Relaxed structures: amorphous Fe67B21W12

A learned potential made each cell by melting and quenching, and DFT then relaxed it at 0 K.

A cell of the glass, with its volume free (B20Fe65W12), relaxed in r2SCAN:
97
Lattice="10.2226 0 0 0 10.2226 0 0 0 10.2226" pbc="T T T"
B 9.003 9.048 0.239
W 4.933 0.893 0.307
Fe 2.504 1.559 0.275
B 7.138 1.671 0.26
Fe 10.121 2.338 0.341
Fe 0.795 9.719 0.327
Fe 3.997 6.935 0.542
Fe 9.796 7.155 0.537
Fe 3.253 9.216 0.506
B 6.043 2.88 0.741
B 7.253 6.748 0.69
Fe 2.046 5.745 0.789
Fe 8.717 0.627 1.146
Fe 10.209 4.701 1.192
B 1.561 7.908 1.183
Fe 6.28 4.904 1.372
Fe 8.15 3.236 1.496
Fe 7.476 8.714 1.589
Fe 2.054 3.4 1.915
Fe 0.889 1.042 2.081
Fe 4.468 2.899 2.06
Fe 5.826 7.166 2.193
B 1.842 9.351 2.196
Fe 6.606 1.235 2.331
B 0.047 2.91 2.318
Fe 4.068 5.363 2.319
Fe 4.827 9.32 2.306
Fe 8.283 6.035 2.538
Fe 9.791 8.99 2.472
Fe 3.147 0.802 2.615
Fe 2.972 7.624 2.703
Fe 0.633 6.693 2.835
B 7.965 10.108 3.149
Fe 9.186 1.555 3.417
Fe 9.772 4.376 3.548
B 6.026 5.602 3.474
B 3.097 2.837 3.687
W 7.137 3.616 3.737
Fe 2.225 4.987 3.809
Fe 4.92 1.687 4.013
Fe 6.195 9.433 4.171
Fe 1.156 10.221 4.215
Fe 1.101 2.552 4.306
Fe 4.535 4.257 4.263
B 0.434 8.367 4.283
W 4.696 7.165 4.545
Fe 7.291 7.246 4.649
Fe 3.51 9.582 4.605
B 2.97 1.38 4.751
B 8.335 5.181 4.861
Fe 2.033 7.294 4.894
Fe 9.006 9.493 4.866
W 7.303 1.301 5.043
Fe 9.578 6.891 4.975
B 10.026 1.216 5.39
B 5.686 3.028 5.464
Fe 6.229 5.184 5.507
Fe 9.147 3.159 5.612
Fe 3.005 3.258 5.851
W 0.686 5.053 5.864
B 5.048 9.035 5.917
Fe 3.461 5.75 6.085
Fe 1.971 0.714 6.44
W 4.8 1.143 6.467
Fe 0.798 8.766 6.464
Fe 6.869 9.544 6.541
Fe 7.182 3.109 6.831
Fe 3.296 8.398 6.797
Fe 8.567 8.131 6.879
Fe 0.883 2.743 6.954
B 1.878 6.814 6.983
Fe 9.046 0.637 7.081
W 8.021 5.604 7.07
W 5.843 7.215 7.097
B 6.981 1.164 7.414
W 4.934 4.246 7.439
Fe 10.137 6.567 7.908
Fe 2.163 4.903 7.964
Fe 3.17 2.309 8.242
Fe 5.01 9.567 8.222
Fe 9.722 4.078 8.373
Fe 3.883 6.51 8.435
B 7.209 4.093 8.596
Fe 9.842 9.127 8.613
Fe 2.644 10.066 8.594
Fe 0.648 1.191 8.671
Fe 8.404 2.208 8.838
Fe 5.852 2.266 8.777
Fe 7.939 7.524 9.129
W 1.799 7.639 9.122
W 7.35 10.078 9.227
Fe 6.103 5.797 9.322
B 0.566 5.549 9.554
Fe 1.576 3.606 9.669
Fe 8.336 5.17 9.999
W 4.122 4.072 10.082
Fe 5.738 8.292 10.108

A cell of the glass, with its volume free (B22Fe69W12), relaxed in r2SCAN:
103
Lattice="10.4061 0 0 0 10.4061 0 0 0 10.4061" pbc="T T T"
Fe 7.54 9.706 0.067
Fe 0.026 7.049 0.179
Fe 6.41 7.463 0.343
Fe 8.186 5.662 0.423
Fe 0.47 1.556 0.545
Fe 1.33 3.831 0.457
Fe 9.899 9.572 0.731
Fe 9.244 3.361 0.763
Fe 3.997 4.273 0.99
B 5.908 5.502 1.05
Fe 3.749 8.649 0.972
B 3.91 0.262 1.129
Fe 6.817 3.678 1.051
Fe 2.772 2.12 1.351
Fe 2.307 6.289 1.352
Fe 1.858 10.205 1.63
W 5.326 1.851 1.699
W 8.055 1.123 1.921
W 5.905 9.484 2.021
W 8.531 7.961 2.138
W 0.06 5.433 2.221
Fe 4.823 6.751 2.213
B 2.008 4.166 2.331
Fe 0.909 8.075 2.322
Fe 7.185 5.891 2.728
Fe 0.424 2.612 2.801
Fe 8.553 3.92 2.905
Fe 5.347 4.353 2.998
W 10.2 -0.001 3.143
Fe 3.791 0.246 3.132
B 6.379 7.769 3.273
Fe 3.308 8.202 3.334
B 1.872 1.011 3.424
B 6.205 0.683 3.528
Fe 3.229 5.454 3.471
Fe 2.987 2.794 3.644
Fe 6.827 2.721 3.737
B 4.9 1.888 3.914
Fe 7.75 9.553 3.964
Fe 1.243 4.319 4.44
Fe 1.463 6.858 4.38
Fe 9.878 8.184 4.414
Fe 8.578 1.312 4.549
Fe 9.314 5.851 4.469
Fe 1.695 9.556 4.595
Fe 5.264 9.185 4.652
Fe 5.047 6.407 4.797
Fe 9.55 3.447 5.007
Fe 7.322 7.329 4.974
Fe 7.018 4.832 5.125
Fe 3.405 1.02 5.335
Fe 0.939 1.654 5.307
Fe 4.677 3.454 5.28
Fe 6.113 1.339 5.601
B 7.601 2.896 5.636
B 2.583 3.087 5.75
W 3.195 8.019 6.026
Fe 9.979 10.145 6.006
Fe 2.736 5.324 6.071
B 0.733 8.254 6.248
Fe 7.225 9.804 6.184
B 5.216 5.05 6.431
B 8.517 6.07 6.372
Fe 0.285 6.133 6.5
Fe 8.814 8.034 6.616
Fe 0.919 3.516 6.927
Fe 5.642 8.094 6.854
Fe 8.779 1.809 6.968
Fe 8.648 4.22 7.02
Fe 4.593 10.283 7.076
B 4.836 1.975 7.151
Fe 6.326 3.373 7.171
Fe 6.747 6.06 7.33
Fe 3.869 3.838 7.538
W 1.94 9.795 7.451
Fe 2.806 1.82 7.551
B 8.527 10.13 7.719
Fe 4.126 6.23 7.772
Fe 0.477 1.268 8.071
Fe 1.789 7.232 8.131
W 6.63 0.878 8.224
Fe 9.355 6.086 8.572
Fe 7.297 8.389 8.553
W 10.026 8.828 8.619
Fe 1.794 5.01 8.819
B 5.68 7.085 8.806
W 4.052 8.642 8.821
Fe 9.993 3.537 8.913
B 1.488 2.713 9.038
Fe 7.591 3.332 9.148
B 3.847 4.669 9.346
Fe 5.899 4.997 9.401
Fe 5.021 2.637 9.501
W 8.933 1.076 9.575
B 3.004 3.154 9.605
Fe 2.872 0.68 9.708
B 0.855 10.331 9.687
Fe 5.273 0.011 10.042
B 8.58 7.862 10.227
Fe 1.799 8.552 10.159
B 10.225 5.06 10.308
Fe 4.137 6.51 10.253
B 6.83 1.609 10.387

A cell of the glass, with its volume free (B20Fe65W12), relaxed in r2SCAN:
97
Lattice="10.2313 0 0 0 10.2313 0 0 0 10.2313" pbc="T T T"
Fe 0.909 9.718 0.051
Fe 5.739 6.854 0.2
Fe 2.778 7.709 0.255
Fe 8.745 8.128 0.471
Fe 3.557 2.694 0.844
Fe 7.173 4.771 0.789
Fe 9.094 0.334 1
Fe 4.987 9.048 1.093
B 0.538 3.985 1.237
Fe 9.556 5.645 1.343
W 0.952 1.834 1.541
Fe 5.996 2.557 1.517
Fe 0.58 7.874 1.614
B 4.537 0.755 1.669
Fe 1.985 5.429 1.749
Fe 8.502 2.975 1.961
Fe 4.435 4.634 2.001
Fe 2.595 9.451 2.108
W 6.841 0.328 2.159
B 3.014 1.34 2.244
B 6.088 5.912 2.166
Fe 4.202 7.103 2.186
Fe 6.948 7.783 2.225
B 0.47 9.996 2.36
B 9.088 7.245 2.569
B 2.183 7.4 2.706
Fe 8.793 9.17 2.91
Fe 6.32 4.059 3.19
Fe 2.563 3.237 3.385
Fe 0.175 3.815 3.367
W 8.175 5.412 3.379
B 7.191 2.154 3.456
Fe 4.765 9.412 3.593
W 9.391 1.224 3.689
W 4.744 1.827 3.677
Fe 0.578 6.334 3.715
Fe 1.923 0.91 3.854
Fe 2.962 5.649 3.865
W 5.617 6.612 4.24
W 0.798 8.831 4.247
Fe 3.143 7.857 4.467
Fe 6.771 8.734 4.612
Fe 8.697 7.456 4.718
B 6.374 2.974 4.802
Fe 4.452 4.051 4.896
B 8.818 9.537 4.934
Fe 6.929 0.789 5.091
B 4.545 0.443 5.423
Fe 9.605 5.071 5.366
Fe 1.739 4.494 5.501
B 0.99 0.569 5.641
Fe 0.421 2.601 5.623
Fe 8.275 2.999 5.714
Fe 6.724 4.875 5.686
Fe 2.69 9.686 5.913
W 2.949 2.144 5.955
Fe 4.096 6.065 6.05
Fe 9.236 0.774 6.288
Fe 4.768 8.53 6.299
Fe 5.475 2.294 6.394
W 1.7 6.952 6.46
Fe 0.228 9.042 6.762
Fe 7.864 9.096 6.764
Fe 9.337 6.977 6.901
B 8.281 5.231 6.982
B 1.461 3.091 7.411
W 6.631 6.931 7.414
Fe 5.003 4.38 7.545
Fe 4.365 0.495 7.59
Fe 7.168 1.057 7.658
Fe 0.065 4.728 7.661
Fe 2.593 4.756 7.723
B 6.099 9.385 7.691
W 1.423 0.899 7.887
Fe 9.462 2.396 7.992
Fe 7.358 3.779 8.125
Fe 2.539 8.766 8.181
B 5.698 2.338 8.406
Fe 4.248 6.653 8.351
Fe 3.536 2.562 8.548
B 8.511 8.109 8.488
B 2.21 6.648 8.66
Fe 9.224 10.134 8.714
B 6.185 5.42 9.028
Fe 0.389 7.691 9.005
Fe 4.757 8.796 9.04
W 8.431 5.983 9.182
Fe 1.421 3.118 9.549
Fe 7.085 9.356 9.576
B 10.169 1.487 9.756
Fe 5.394 0.961 9.936
Fe 7.649 1.919 9.917
Fe 5.427 3.683 9.869
Fe 0.945 5.513 9.851
Fe 9.343 3.656 9.99
Fe 3.4 5.015 9.954
Fe 3.114 0.375 10.086

A cell of the glass, with its volume free (B22Fe69W12), relaxed in r2SCAN:
103
Lattice="10.3837 0 0 0 10.3837 0 0 0 10.3837" pbc="T T T"
W 3.789 4.793 0.105
Fe 6.241 5.757 0.11
Fe 3.543 1.965 0.25
Fe 8.548 6.557 0.276
Fe 1.306 0.682 0.354
W 0.712 7.931 0.44
Fe 5.943 3.212 0.523
Fe 8.113 4.142 0.609
Fe 7.735 1.474 0.754
Fe 9.955 2.562 0.943
B 7.463 9.639 0.923
W 5.427 0.369 1.225
Fe 0.002 5.189 1.237
Fe 3.25 8.981 1.165
Fe 9.624 0.052 1.499
Fe 2.216 6.313 1.559
Fe 4.462 6.884 1.656
Fe 1.911 3.351 1.781
Fe 6.708 7.797 1.893
B 5.123 4.919 2.072
Fe 9.022 8.145 2.104
Fe 2.828 0.654 2.318
B 0.801 1.522 2.343
W 4.365 2.77 2.403
B 8.775 3.819 2.525
Fe 7.07 5.325 2.52
B 0.428 7.065 2.516
Fe 1.1 9.221 2.612
Fe 6.898 2.622 2.739
W 7.238 10.349 3.083
Fe 9.071 1.645 3.304
Fe 3.366 4.83 3.288
W 4.767 9.067 3.326
Fe 0.19 3.459 3.399
Fe 9.19 5.86 3.457
B 9.398 9.608 3.468
Fe 1.196 5.592 3.632
Fe 2.528 7.658 3.758
Fe 2.219 2.24 3.909
W 5.104 6.511 4.09
B 2.659 10.068 4.112
Fe 0.616 0.495 4.213
Fe 4.657 1.171 4.297
Fe 5.683 3.935 4.4
Fe 10.239 7.88 4.372
W 7.493 7.967 4.389
Fe 8.335 3.871 4.646
B 3.789 3.2 4.746
B 7.146 5.657 4.663
B 2.86 5.983 4.93
B 10.253 4.768 5.036
B 6.046 9.946 5.002
Fe 6.981 1.705 5.255
Fe 9.006 10.169 5.392
Fe 1.904 4.043 5.463
B 5.504 8.297 5.528
Fe 10.073 2.33 5.612
Fe 3.88 9.502 5.619
Fe 1.431 9.067 5.716
Fe 2.558 1.154 5.967
Fe 8.75 6.229 6.009
Fe 1.009 6.338 5.992
Fe 4.162 4.92 6.165
Fe 3.495 7.278 6.447
Fe 6.785 4.322 6.497
Fe 6.275 6.638 6.463
Fe 7.203 9.212 6.599
B 8.236 2.95 6.703
Fe 4.31 2.685 6.782
Fe 9.772 8.234 6.779
Fe 5.274 0.515 6.969
Fe 9.81 4.39 6.99
Fe 0.338 0.583 7.128
Fe 8.118 1.034 7.252
B 6.446 2.395 7.276
Fe 1.391 2.958 7.474
B 1.566 7.672 7.467
Fe 2.764 9.469 7.656
B 9.657 2.374 7.843
Fe 5.117 8.568 7.753
Fe 2.402 5.195 7.951
B 8.862 9.624 7.974
Fe 5.017 6.33 8.424
W 7.589 7.602 8.443
Fe 2.672 1.275 8.502
Fe 5.412 4.094 8.484
Fe 7.808 5.178 8.54
W 10.353 6.513 8.637
Fe 0.577 9.215 8.644
B 3.525 3.203 8.758
Fe 5.357 1.837 9.043
Fe 7.787 2.785 8.968
B 0.574 1.936 9.087
W 6.842 10.149 9.127
Fe 10.044 4.088 9.318
W 2.899 7.377 9.35
Fe 9.366 0.783 9.366
Fe 4.195 10.032 9.497
B 2.233 9.488 9.79
Fe 1.767 3.373 9.874
B 1.544 5.569 10.035
Fe 8.948 8.908 10.05
Fe 5.591 8.157 10.222
